Relaxed structures: P63/mmc Ti(10-11) on P-31m InSiTe3(0001)

8 cells of Ti(10-11) on 3 of InSiTe3(0001), with [5-4-1-6] along [1-100]; the film is strained by +4.6% and +0.4% in the plane and −2.8% along its normal. The learned potential PET-MAD placed the film on the substrate, for up to three pairs of terminations. DFT then relaxed up to 6 Å on each side of the interface, with the rest of the substrate held and the rest of the film rigid, and the same atoms of each slab alone.

The interface (In24Si24Te72Ti96), relaxed in r2SCAN+rVV10:
216
Lattice="0 12.2628 0 -10.6199 -6.1314 0 0 0 51.84" pbc="T T F"
Te -9.421 -4.061 6.774
Te -5.884 -2.082 6.771
Te -9.483 -0.005 6.773
Te -2.403 -0.005 6.773
Te -5.881 2.07 6.774
Te -9.424 4.049 6.771
Te -2.344 4.049 6.771
Te -5.943 6.126 6.773
Te -2.341 8.202 6.774
Si -7.083 -0.005 7.512
Si -3.543 6.126 7.512
Si -0.003 12.258 7.512
In -7.079 -4.085 8.662
In -10.618 -2.044 8.662
In -3.539 2.046 8.662
In -7.078 4.087 8.662
In 0.001 8.177 8.662
In -3.538 10.218 8.662
Si -7.08 0 9.811
Si 0 0 9.811
Si -3.54 6.132 9.811
Te -8.279 -2.077 10.552
Te -4.682 0 10.552
Te -8.279 2.077 10.552
Te -1.199 2.077 10.552
Te -4.739 4.055 10.552
Te -8.222 6.131 10.552
Te -1.142 6.131 10.552
Te -4.739 8.208 10.552
Te -1.199 10.186 10.552
Te -9.421 -4.055 13.962
Te -5.881 -2.077 13.962
Te -9.478 0 13.962
Te -2.398 0 13.962
Te -5.881 2.077 13.962
Te -9.421 4.055 13.962
Te -2.341 4.055 13.962
Te -5.938 6.131 13.962
Te -2.341 8.208 13.962
Si -7.08 0 14.704
Si 0 0 14.704
Si -3.54 6.131 14.704
In -7.08 -4.088 15.86
In -3.54 -2.044 15.86
In -3.54 2.044 15.86
In -7.08 4.088 15.86
In 0 4.088 15.86
In 0 8.175 15.86
Si -7.08 0 17.015
Si 0 0 17.015
Si -3.54 6.131 17.015
Te -8.279 -2.077 17.758
Te -4.682 0 17.758
Te -8.279 2.077 17.758
Te -1.199 2.077 17.758
Te -4.739 4.055 17.758
Te -8.222 6.131 17.758
Te -1.142 6.131 17.758
Te -4.739 8.208 17.758
Te -1.199 10.186 17.758
Te -9.421 -4.055 21.168
Te -5.881 -2.077 21.168
Te -9.478 0 21.168
Te -2.398 0 21.168
Te -5.881 2.077 21.168
Te -9.421 4.055 21.168
Te -2.341 4.055 21.168
Te -5.938 6.131 21.168
Te -2.341 8.208 21.168
Si -7.08 0 21.91
Si 0 0 21.91
Si -3.54 6.131 21.91
In -7.08 -4.088 23.066
In -3.54 -2.044 23.066
In -3.54 2.044 23.066
In -7.08 4.088 23.066
In 0 4.088 23.066
In 0 8.175 23.066
Si -7.08 0 24.222
Si 0 0 24.222
Si -3.54 6.131 24.222
Te -8.279 -2.077 24.964
Te -4.682 0 24.964
Te -8.279 2.077 24.964
Te -1.199 2.077 24.964
Te -4.739 4.055 24.964
Te -8.222 6.131 24.964
Te -1.142 6.131 24.964
Te -4.739 8.208 24.964
Te -1.199 10.186 24.964
Te -6.221 -1.793 28.089
Te -5.822 2.054 28.103
Te -2.557 8.128 28.106
Te -9.755 -4.359 28.405
Te -2.129 -0.055 28.401
Te -9.332 0.185 28.381
Te -9.401 4.148 28.647
Te -5.866 5.925 28.613
Te -2.239 4.441 28.714
Si -7.022 0.262 29.469
In -7.22 -4.03 29.627
In -3.847 -2.011 29.613
Si -3.607 6.394 29.624
In -3.453 2.117 29.714
Si -0.017 12.105 29.898
In -0.268 8.176 29.973
In -10.181 -2.001 30.177
In -7.05 3.569 30.39
Si -7.024 1.024 31.807
Te -4.345 0.433 31.913
Te -2.145 9.659 31.939
Te -8.008 6.398 31.97
Si -3.569 6.829 31.995
Te -5.507 8.834 31.992
Te -0.962 2.151 32.329
Te -0.927 5.934 32.279
Te -4.696 4.363 32.391
Si -0.136 11.82 32.397
Te -9.383 2.591 32.741
Te -8.541 -2.157 32.94
Ti -6.033 6.674 33.902
Ti -8.166 0.254 33.983
Ti -3.134 2.626 33.967
Ti -3.459 8.438 34.033
Ti -8.906 5.107 34.129
Ti -5.595 1.294 34.173
Ti -0.835 10.005 34.199
Ti -9.195 -4.419 34.329
Ti -3.624 -0.968 34.299
Ti -0.511 4.086 34.268
Ti -2.889 5.698 34.303
Ti -6.355 -2.761 34.498
Ti -0.117 7.189 34.614
Ti -1.207 0.487 34.67
Ti -7.896 2.768 35.026
Ti -5.319 4.095 35.014
Ti -8.793 -2.047 36.005
Ti -6.043 -0.532 36.184
Ti -3.574 1.016 36.239
Ti -4.708 6.555 36.267
Ti -2.085 7.897 36.306
Ti -0.606 2.517 36.365
Ti -10.137 3.287 36.448
Ti -7.343 5.066 36.389
Ti -7.358 7.788 36.495
Ti -3.087 3.913 36.576
Ti -9.919 6.133 36.623
Ti -4.524 9.346 36.554
Ti -2.038 10.813 36.633
Ti -8.629 0.744 36.744
Ti -0.659 5.355 36.721
Ti -6.012 2.232 36.804
Ti -6.78 -2.358 38.288
Ti -9.43 -3.887 38.42
Ti -4.16 -0.805 38.429
Ti -1.479 0.723 38.372
Ti -8.146 3.016 38.404
Ti -5.391 4.565 38.37
Ti -2.808 6.103 38.453
Ti -0.156 7.576 38.458
Ti -9.325 -1.029 38.869
Ti -6.67 0.504 38.869
Ti -4.015 2.037 38.869
Ti -1.36 3.57 38.869
Ti -7.998 5.869 38.869
Ti -5.343 7.402 38.869
Ti -2.688 8.935 38.869
Ti -0.033 10.467 38.869
Ti -10.167 -5.705 40.587
Ti -7.512 -4.172 40.587
Ti -4.857 -2.639 40.587
Ti -2.202 -1.107 40.587
Ti -8.84 1.193 40.587
Ti -6.185 2.726 40.587
Ti -3.53 4.258 40.587
Ti -0.875 5.791 40.587
Ti -10.045 -2.85 41.031
Ti -7.39 -1.318 41.031
Ti -4.735 0.215 41.031
Ti -2.08 1.748 41.031
Ti -8.717 4.047 41.031
Ti -6.062 5.58 41.031
Ti -3.408 7.113 41.031
Ti -0.753 8.646 41.031
Ti -9.557 -0.639 42.734
Ti -6.902 0.894 42.734
Ti -4.247 2.427 42.734
Ti -1.592 3.96 42.734
Ti -8.229 6.259 42.734
Ti -5.574 7.792 42.734
Ti -2.92 9.325 42.734
Ti -0.265 10.858 42.734
Ti -8.075 -3.183 43.219
Ti -5.42 -1.65 43.219
Ti -2.765 -0.117 43.219
Ti -0.11 1.416 43.219
Ti -9.403 2.182 43.219
Ti -6.748 3.715 43.219
Ti -4.093 5.248 43.219
Ti -1.438 6.781 43.219
Ti -10.317 -2.392 44.75
Ti -7.662 -0.859 44.75
Ti -5.007 0.674 44.75
Ti -2.352 2.207 44.75
Ti -8.99 4.506 44.75
Ti -6.335 6.039 44.75
Ti -3.68 7.572 44.75
Ti -1.025 9.104 44.75
Ti -8.85 -4.912 45.205
Ti -6.195 -3.379 45.205
Ti -3.54 -1.846 45.205
Ti -0.885 -0.313 45.205
Ti -10.177 0.453 45.205
Ti -7.522 1.986 45.205
Ti -4.867 3.519 45.205
Ti -2.212 5.052 45.205

The strained slab of P63/mmc Ti(10-11) alone (Ti96), relaxed in r2SCAN+rVV10:
96
Lattice="0 12.2628 0 -10.6199 -6.1314 0 0 0 24" pbc="T T F"
Ti -8.085 -0.259 6.44
Ti -5.43 1.274 6.44
Ti -2.775 2.807 6.44
Ti -0.12 4.34 6.44
Ti -9.412 5.106 6.44
Ti -6.757 6.639 6.44
Ti -4.102 8.172 6.44
Ti -1.447 9.705 6.44
Ti -9.252 -4.393 6.936
Ti -6.597 -2.86 6.936
Ti -3.942 -1.327 6.936
Ti -1.287 0.206 6.936
Ti -10.579 0.972 6.936
Ti -7.924 2.505 6.936
Ti -5.269 4.038 6.936
Ti -2.614 5.571 6.936
Ti -8.831 -2.041 8.49
Ti -6.176 -0.508 8.49
Ti -3.521 1.024 8.49
Ti -0.866 2.557 8.49
Ti -10.158 3.324 8.49
Ti -7.503 4.856 8.49
Ti -4.848 6.389 8.49
Ti -2.193 7.922 8.49
Ti -8.686 0.76 8.982
Ti -6.031 2.293 8.982
Ti -3.376 3.826 8.982
Ti -0.721 5.359 8.982
Ti -10.014 6.125 8.982
Ti -7.359 7.658 8.982
Ti -4.704 9.191 8.982
Ti -2.049 10.723 8.982
Ti -9.516 -3.927 10.678
Ti -6.861 -2.394 10.678
Ti -4.206 -0.862 10.678
Ti -1.551 0.671 10.678
Ti -8.188 2.97 10.678
Ti -5.533 4.503 10.678
Ti -2.878 6.036 10.678
Ti -0.223 7.569 10.678
Ti -9.394 -1.076 11.141
Ti -6.739 0.457 11.141
Ti -4.084 1.99 11.141
Ti -1.429 3.523 11.141
Ti -8.066 5.822 11.141
Ti -5.411 7.355 11.141
Ti -2.756 8.888 11.141
Ti -0.102 10.42 11.141
Ti -10.236 -5.752 12.859
Ti -7.581 -4.219 12.859
Ti -4.926 -2.686 12.859
Ti -2.271 -1.154 12.859
Ti -8.908 1.146 12.859
Ti -6.253 2.678 12.859
Ti -3.598 4.211 12.859
Ti -0.943 5.744 12.859
Ti -10.114 -2.898 13.303
Ti -7.459 -1.365 13.303
Ti -4.804 0.168 13.303
Ti -2.149 1.701 13.303
Ti -8.786 4 13.303
Ti -6.131 5.533 13.303
Ti -3.476 7.066 13.303
Ti -0.821 8.599 13.303
Ti -9.626 -0.686 15.006
Ti -6.971 0.847 15.006
Ti -4.316 2.38 15.006
Ti -1.661 3.913 15.006
Ti -8.298 6.212 15.006
Ti -5.643 7.745 15.006
Ti -2.988 9.278 15.006
Ti -0.333 10.811 15.006
Ti -8.144 -3.23 15.491
Ti -5.489 -1.697 15.491
Ti -2.834 -0.164 15.491
Ti -0.179 1.369 15.491
Ti -9.471 2.135 15.491
Ti -6.816 3.668 15.491
Ti -4.161 5.201 15.491
Ti -1.506 6.734 15.491
Ti -10.386 -2.439 17.022
Ti -7.731 -0.906 17.022
Ti -5.076 0.626 17.022
Ti -2.421 2.159 17.022
Ti -9.058 4.459 17.022
Ti -6.403 5.991 17.022
Ti -3.748 7.524 17.022
Ti -1.093 9.057 17.022
Ti -8.918 -4.959 17.477
Ti -6.263 -3.426 17.477
Ti -3.608 -1.893 17.477
Ti -0.954 -0.36 17.477
Ti -10.246 0.406 17.477
Ti -7.591 1.939 17.477
Ti -4.936 3.472 17.477
Ti -2.281 5.005 17.477
